Relaxed structures from a DFT study of rutile TiO2 with 2 Al for Ti and 1 O vacancy in 8 formula units; lowest arrangement found, (101) film clamped to the lattice of SnO2

They can include metastable forms, forms that only their symmetry keeps from distorting, and reference structures, such as a clean host or a free molecule. Many lattices were held, and may come from another functional. Learned potentials proposed many of the starting structures, and made any amorphous part.

A crystal, started in the rutile structure (2 Al, 15 O and 6 Ti atoms), relaxed in PBEsol while clamped as a (101) film:
23
Lattice="4.8243 4.8953 -0.27 4.6653 -4.6431 -0.3034 -4.7183 -0.2416 -5.5304" pbc="T T T"
Ti 4.618 -0.069 -6.092
O 1.456 -3.316 -5.836
Ti -0.21 -0.266 -5.738
O -1.47 -1.586 -5.608
O 3.823 0.947 -4.692
Al 2.265 2.326 -4.741
Al 2.388 -2.356 -4.459
O 1.037 3.787 -4.452
O 0.994 -0.864 -4.379
O -0.85 0.86 -4.295
O 3.319 -1.375 -3.174
Ti 4.573 -0.034 -3.184
O 1.458 -3.237 -3.093
O 1.711 1.686 -3.1
Ti 0.424 0.33 -2.963
O 3.865 -3.705 -1.821
O 5.631 -0.83 -1.782
Ti 2.216 -2.467 -1.689
O 3.804 1.001 -1.727
O 0.923 -0.856 -1.59
Ti 2.272 2.382 -1.331
O 8.009 -1.235 -0.495
O 6.221 1.655 -0.535

A crystal, started in the rutile structure (2 Al, 15 O and 6 Ti atoms), relaxed in r2SCAN+rVV10 while clamped as a (101) film:
23
Lattice="4.7832 4.8565 -0.2471 4.6413 -4.6382 -0.2829 -4.6657 -0.2092 -5.572" pbc="T T T"
O 3.293 -1.467 -6.013
O 1.465 -3.295 -5.849
Ti -0.166 -0.246 -5.778
O -1.437 -1.562 -5.653
O 3.806 0.956 -4.68
Al 2.284 2.305 -4.743
Al 2.382 -2.348 -4.459
O 1.053 3.783 -4.456
O 1.001 -0.864 -4.388
O -0.842 0.869 -4.31
O 3.309 -1.377 -3.172
Ti 4.573 -0.035 -3.191
O 1.448 -3.23 -3.096
O 1.701 1.684 -3.108
Ti 0.411 0.335 -2.983
O 3.837 -3.699 -1.801
O 5.606 -0.833 -1.76
Ti 2.201 -2.457 -1.681
O 3.777 1 -1.712
O 0.91 -0.854 -1.589
Ti 2.273 2.358 -1.324
Ti 9.292 0.147 -0.524
O 6.165 1.625 -0.492

A crystal, started in the rutile structure (2 Al, 15 O and 6 Ti atoms), relaxed in LDA while clamped as a (101) film:
23
Lattice="4.752 4.8317 -0.2718 4.6126 -4.6177 -0.3018 -4.6176 -0.2015 -5.4943" pbc="T T T"
O 3.294 -1.456 -5.978
O 1.46 -3.29 -5.799
Ti -0.14 -0.234 -5.728
O -1.409 -1.551 -5.599
O 3.793 0.951 -4.663
Al 2.287 2.297 -4.71
Al 2.38 -2.336 -4.425
O 1.06 3.772 -4.412
O 1.013 -0.849 -4.344
O -0.822 0.871 -4.273
Ti 4.562 -0.029 -3.181
O 1.438 -3.217 -3.072
O 3.301 -1.366 -3.146
O 1.698 1.681 -3.082
Ti 0.419 0.338 -2.951
O 3.818 -3.678 -1.813
O 5.573 -0.833 -1.759
Ti 2.196 -2.437 -1.67
O 3.756 0.996 -1.721
O 0.911 -0.851 -1.571
Ti 2.258 2.339 -1.319
Ti 9.239 0.151 -0.572
O 6.118 1.605 -0.532
